Relaxed surfaces of AgSn2Sb3 (Cc)

Miller indices refer to the conventional cell with roughly a = 7.8 Å, b = 13.7 Å, c = 7.9 Å, beta = 108.9°. A slab's termination, or an adsorbate's site, needn't be the most stable one. Unless it was free, the lattice is the bulk crystal's, which may come from another functional.

A (010) slab with CO2H added as an adsorbate (4 Ag, 1 C, 1 H, 2 O, 12 Sb and 8 Sn atoms), relaxed in r2SCAN+rVV10 with the first 16 atoms held:
28
Lattice="7.8708 0 0 -2.5949 7.4586 0 0 0 26.019" pbc="T T F"
Sb -0.145 2.809 5.826
Sb 2.523 6.503 5.856
Sn 7.558 0.147 6.6
Ag 2.181 3.929 6.615
Sb 3.924 2.734 8.287
Sn -1.182 3.509 8.339
Sn 1.444 7.331 8.306
Sb -1.242 6.378 8.451
Ag 0.028 0.025 10.522
Sb 2.814 6.404 10.628
Sn 2.573 3.544 10.658
Sb -0.088 2.677 10.796
Sb -1.385 6.407 12.723
Sb 4.112 2.674 12.891
Sn 1.275 7.274 12.861
Ag -1.269 3.754 12.997
Sb 0 2.679 15.076
Sb 2.646 6.422 15.224
Sn -2.45 7.276 15.211
Sn 2.711 3.528 15.253
Ag 3.529 0.199 16.914
Sn 6.435 3.73 17.267
Sb 3.796 2.79 17.713
Sb -1.426 6.535 17.701
O 0.691 2.188 18.885
C -0.285 2.891 18.981
O -0.8 3.248 20.179
H -0.241 2.838 20.863

A (010) slab with CO2H added as an adsorbate (4 Ag, 1 C, 1 H, 2 O, 12 Sb and 8 Sn atoms), relaxed in r2SCAN+rVV10 with the first 16 atoms held:
28
Lattice="7.8708 0 0 -2.5949 7.4586 0 0 0 26.019" pbc="T T F"
Sb -0.145 2.809 5.826
Sb 2.523 6.503 5.856
Sn 7.558 0.147 6.6
Ag 2.181 3.929 6.615
Sb 3.924 2.734 8.287
Sn -1.182 3.509 8.339
Sn 1.444 7.331 8.306
Sb -1.242 6.378 8.451
Ag 0.028 0.025 10.522
Sb 2.814 6.404 10.628
Sn 2.573 3.544 10.658
Sb -0.088 2.677 10.796
Sb -1.385 6.407 12.723
Sb 4.112 2.674 12.891
Sn 1.275 7.274 12.861
Ag -1.269 3.754 12.997
Sn 2.625 3.608 15.123
Sb -0.097 2.784 15.226
Sb 2.639 6.479 15.239
Sn -2.445 7.344 15.185
Ag 0.762 7.435 16.989
Sb 4.219 2.579 17.234
Sb -1.636 6.495 17.727
Sn -0.979 3.685 17.835
O 2.023 4.404 18.354
C 3.029 3.792 18.635
O 3.561 3.8 19.871
H 3 4.377 20.419

A (010) slab with CO2H added as an adsorbate (4 Ag, 1 C, 1 H, 2 O, 12 Sb and 8 Sn atoms), relaxed in r2SCAN+rVV10 with the first 16 atoms held:
28
Lattice="7.8708 0 0 -2.5949 7.4586 0 0 0 26.019" pbc="T T F"
Sb -0.145 2.809 5.826
Sb 2.523 6.503 5.856
Sn 7.558 0.147 6.6
Ag 2.181 3.929 6.615
Sb 3.924 2.734 8.287
Sn -1.182 3.509 8.339
Sn 1.444 7.331 8.306
Sb -1.242 6.378 8.451
Ag 0.028 0.025 10.522
Sb 2.814 6.404 10.628
Sn 2.573 3.544 10.658
Sb -0.088 2.677 10.796
Sb -1.385 6.407 12.723
Sb 4.112 2.674 12.891
Sn 1.275 7.274 12.861
Ag -1.269 3.754 12.997
Sb 0.001 2.693 15.09
Sn 2.715 3.543 15.246
Sb 2.645 6.433 15.224
Sn -2.451 7.284 15.206
Ag 3.531 0.206 16.92
Sn 6.437 3.714 17.307
Sb 3.797 2.801 17.695
Sb -1.421 6.531 17.693
C -0.645 2.837 19.2
O 0.704 2.845 19.27
H 0.959 2.443 20.122
O 6.524 2.397 20.07

A (010) slab with CO2H added as an adsorbate (4 Ag, 1 C, 1 H, 2 O, 12 Sb and 8 Sn atoms), relaxed in r2SCAN+rVV10 with the first 16 atoms held:
28
Lattice="7.8708 0 0 -2.5949 7.4586 0 0 0 26.019" pbc="T T F"
Sb -0.145 2.809 5.826
Sb 2.523 6.503 5.856
Sn 7.558 0.147 6.6
Ag 2.181 3.929 6.615
Sb 3.924 2.734 8.287
Sn -1.182 3.509 8.339
Sn 1.444 7.331 8.306
Sb -1.242 6.378 8.451
Ag 0.028 0.025 10.522
Sb 2.814 6.404 10.628
Sn 2.573 3.544 10.658
Sb -0.088 2.677 10.796
Sb -1.385 6.407 12.723
Sb 4.112 2.674 12.891
Sn 1.275 7.274 12.861
Ag -1.269 3.754 12.997
Sb 0.059 2.708 15.064
Sb 2.65 6.441 15.223
Sn -2.466 7.307 15.189
Sn 2.763 3.543 15.271
Ag 0.824 7.445 16.922
Sn 6.466 3.784 17.223
Sb 3.941 2.582 17.607
Sb -1.591 6.569 17.727
O 1.096 4.212 18.374
O -0.644 2.989 19.031
C 0.555 3.457 19.175
H 1.064 3.117 20.09

A (010) slab with CO2H added as an adsorbate (4 Ag, 1 C, 1 H, 2 O, 12 Sb and 8 Sn atoms), relaxed in r2SCAN+rVV10 with the first 16 atoms held:
28
Lattice="7.8708 0 0 -2.5949 7.4586 0 0 0 26.019" pbc="T T F"
Sb -0.145 2.809 5.826
Sb 2.523 6.503 5.856
Sn 7.558 0.147 6.6
Ag 2.181 3.929 6.615
Sb 3.924 2.734 8.287
Sn -1.182 3.509 8.339
Sn 1.444 7.331 8.306
Sb -1.242 6.378 8.451
Ag 0.028 0.025 10.522
Sb 2.814 6.404 10.628
Sn 2.573 3.544 10.658
Sb -0.088 2.677 10.796
Sb -1.385 6.407 12.723
Sb 4.112 2.674 12.891
Sn 1.275 7.274 12.861
Ag -1.269 3.754 12.997
Sb -0.025 2.703 15.098
Sn 2.7 3.522 15.247
Sb 2.652 6.421 15.221
Sn -2.446 7.297 15.203
Ag 3.532 0.212 16.9
Sn 6.409 3.763 17.337
Sb 3.759 2.796 17.732
Sb -1.431 6.586 17.714
O -0.073 2.757 18.634
C -0.527 3.1 19.791
O 6.358 3.828 19.922
H 0.019 2.702 20.658

A (010) slab (4 Ag, 12 Sb and 8 Sn atoms), relaxed in r2SCAN+rVV10 with the first 16 atoms held:
24
Lattice="7.8708 0 0 -2.5949 7.4586 0 0 0 26.019" pbc="T T F"
Sb -0.145 2.809 5.826
Sb 2.523 6.503 5.856
Sn 7.558 0.147 6.6
Ag 2.181 3.929 6.615
Sb 3.924 2.734 8.287
Sn -1.182 3.509 8.339
Sn 1.444 7.331 8.306
Sb -1.242 6.378 8.451
Ag 0.028 0.025 10.522
Sb 2.814 6.404 10.628
Sn 2.573 3.544 10.658
Sb -0.088 2.677 10.796
Sb -1.385 6.407 12.723
Sb 4.112 2.674 12.891
Sn 1.275 7.274 12.861
Ag -1.269 3.754 12.997
Sb 0.061 2.638 15.056
Sn 2.738 3.596 15.215
Sb 2.625 6.453 15.231
Sn -2.486 7.232 15.175
Ag 3.474 0.18 16.904
Sn 6.257 3.874 16.885
Sb 3.83 2.755 17.648
Sb -1.449 6.525 17.68
